Relaxed structures: YLuH2O2S2

Biaxial strain was applied to YLuH2O2S2 in the (001) plane. Positive strain is tensile. Indices refer to the conventional cell of the ordered crystal (Pm). The atoms and the rest of the lattice relaxed, so that the only stress is the imposed one.

YLuH2O2S2 (Pm), relaxed in SCAN (VASP):
{"group": "Pm", "cell": {"a": 5.395, "b": 3.858, "c": 6.246, "beta": 113.65}, "sites": [["H", "1a", 0.3705, 0, 0.1119], ["H", "1b", 0.6343, 0.5, 0.9005], ["Lu", "1b", 0.1466, 0.5, 0.2841], ["O", "1a", 0.1827, 0, 0.0932], ["O", "1b", 0.8195, 0.5, 0.9123], ["S", "1a", 0.3047, 0, 0.6247], ["S", "1b", 0.6908, 0.5, 0.3602], ["Y", "1a", 0.8508, 0, 0.7129]]}

YLuH2O2S2 (Pm), -1.2% biaxial strain in the (001) plane, relaxed in r2SCAN (VASP):
{"group": "Pm", "cell": {"a": 5.342, "b": 3.831, "c": 6.309, "beta": 113.02}, "sites": [["H", "1a", 0.376, 0, 0.1136], ["H", "1b", 0.6287, 0.5, 0.8996], ["Lu", "1b", 0.1463, 0.5, 0.2814], ["O", "1a", 0.1851, 0, 0.091], ["O", "1b", 0.8165, 0.5, 0.9135], ["S", "1a", 0.3034, 0, 0.6219], ["S", "1b", 0.6917, 0.5, 0.3644], ["Y", "1a", 0.8522, 0, 0.7146]]}

YLuH2O2S2 (Pm), -1.2% biaxial strain in the (001) plane, relaxed in PBEsol (VASP):
{"group": "Pm", "cell": {"a": 5.293, "b": 3.78, "c": 6.277, "beta": 113.26}, "sites": [["H", "1a", 0.3873, 0, 0.1229], ["H", "1b", 0.6168, 0.5, 0.8902], ["Lu", "1b", 0.1441, 0.5, 0.2808], ["O", "1a", 0.1888, 0, 0.0904], ["O", "1b", 0.8123, 0.5, 0.9134], ["S", "1a", 0.3044, 0, 0.621], ["S", "1b", 0.6913, 0.5, 0.3656], ["Y", "1a", 0.8551, 0, 0.7156]]}

YLuH2O2S2 (Pm), +1.2% biaxial strain in the (001) plane, relaxed in r2SCAN (VASP):
{"group": "Pm", "cell": {"a": 5.472, "b": 3.924, "c": 6.242, "beta": 114.22}, "sites": [["H", "1a", 0.3636, 0, 0.1102], ["H", "1b", 0.6412, 0.5, 0.9017], ["Lu", "1b", 0.1488, 0.5, 0.285], ["O", "1a", 0.1791, 0, 0.0944], ["O", "1b", 0.8228, 0.5, 0.9104], ["S", "1a", 0.3051, 0, 0.628], ["S", "1b", 0.6898, 0.5, 0.3591], ["Y", "1a", 0.8496, 0, 0.7113]]}

YLuH2O2S2 (Pm), +1.2% biaxial strain in the (001) plane, relaxed in PBEsol (VASP):
{"group": "Pm", "cell": {"a": 5.422, "b": 3.872, "c": 6.201, "beta": 114.4}, "sites": [["H", "1a", 0.3739, 0, 0.1173], ["H", "1b", 0.6307, 0.5, 0.8951], ["Lu", "1b", 0.1476, 0.5, 0.2847], ["O", "1a", 0.1824, 0, 0.0939], ["O", "1b", 0.819, 0.5, 0.9101], ["S", "1a", 0.3059, 0, 0.6283], ["S", "1b", 0.6891, 0.5, 0.3588], ["Y", "1a", 0.8513, 0, 0.7117]]}

YLuH2O2S2 (Pm), +2.4% biaxial strain in the (001) plane, relaxed in r2SCAN (VASP):
{"group": "Pm", "cell": {"a": 5.536, "b": 3.971, "c": 6.212, "beta": 114.81}, "sites": [["H", "1a", 0.3575, 0, 0.1069], ["H", "1b", 0.6471, 0.5, 0.9039], ["Lu", "1b", 0.151, 0.5, 0.2871], ["O", "1a", 0.1766, 0, 0.0952], ["O", "1b", 0.8255, 0.5, 0.9096], ["S", "1a", 0.3055, 0, 0.6305], ["S", "1b", 0.689, 0.5, 0.357], ["Y", "1a", 0.8478, 0, 0.7097]]}

YLuH2O2S2 (Pm), +2.4% biaxial strain in the (001) plane, relaxed in PBEsol (VASP):
{"group": "Pm", "cell": {"a": 5.486, "b": 3.918, "c": 6.17, "beta": 114.99}, "sites": [["H", "1a", 0.3683, 0, 0.1143], ["H", "1b", 0.6366, 0.5, 0.8976], ["Lu", "1b", 0.1495, 0.5, 0.2863], ["O", "1a", 0.18, 0, 0.0948], ["O", "1b", 0.8217, 0.5, 0.9092], ["S", "1a", 0.3062, 0, 0.6307], ["S", "1b", 0.6885, 0.5, 0.3569], ["Y", "1a", 0.8493, 0, 0.7102]]}

YLuH2O2S2 (Pm), +2.4% biaxial strain in the (001) plane, relaxed in SCAN (VASP):
{"group": "Pm", "cell": {"a": 5.516, "b": 3.948, "c": 6.195, "beta": 114.74}, "sites": [["H", "1a", 0.3607, 0, 0.1093], ["H", "1b", 0.6465, 0.5, 0.9072], ["Lu", "1b", 0.1505, 0.5, 0.2847], ["O", "1a", 0.1781, 0, 0.0949], ["O", "1b", 0.8244, 0.5, 0.9104], ["S", "1a", 0.304, 0, 0.628], ["S", "1b", 0.6888, 0.5, 0.356], ["Y", "1a", 0.8469, 0, 0.7095]]}

YLuH2O2S2 (Pm), +2.4% biaxial strain in the (001) plane, other dimensions held, relaxed in r2SCAN (VASP):
{"group": "Pm", "cell": {"a": 5.537, "b": 3.971, "c": 6.296, "beta": 114.1}, "sites": [["H", "1a", 0.358, 0, 0.1085], ["H", "1b", 0.6472, 0.5, 0.9043], ["Lu", "1b", 0.1491, 0.5, 0.2841], ["O", "1a", 0.176, 0, 0.0936], ["O", "1b", 0.8259, 0.5, 0.9111], ["S", "1a", 0.303, 0, 0.6245], ["S", "1b", 0.6916, 0.5, 0.3624], ["Y", "1a", 0.8493, 0, 0.7115]]}

YLuH2O2S2 (Pm), +2.4% biaxial strain in the (001) plane, other dimensions held, relaxed in PBEsol (VASP):
{"group": "Pm", "cell": {"a": 5.486, "b": 3.918, "c": 6.262, "beta": 114.35}, "sites": [["H", "1a", 0.3684, 0, 0.1168], ["H", "1b", 0.6364, 0.5, 0.8959], ["Lu", "1b", 0.1468, 0.5, 0.284], ["O", "1a", 0.1792, 0, 0.0937], ["O", "1b", 0.8223, 0.5, 0.9103], ["S", "1a", 0.3041, 0, 0.6247], ["S", "1b", 0.6909, 0.5, 0.3624], ["Y", "1a", 0.8518, 0, 0.7122]]}
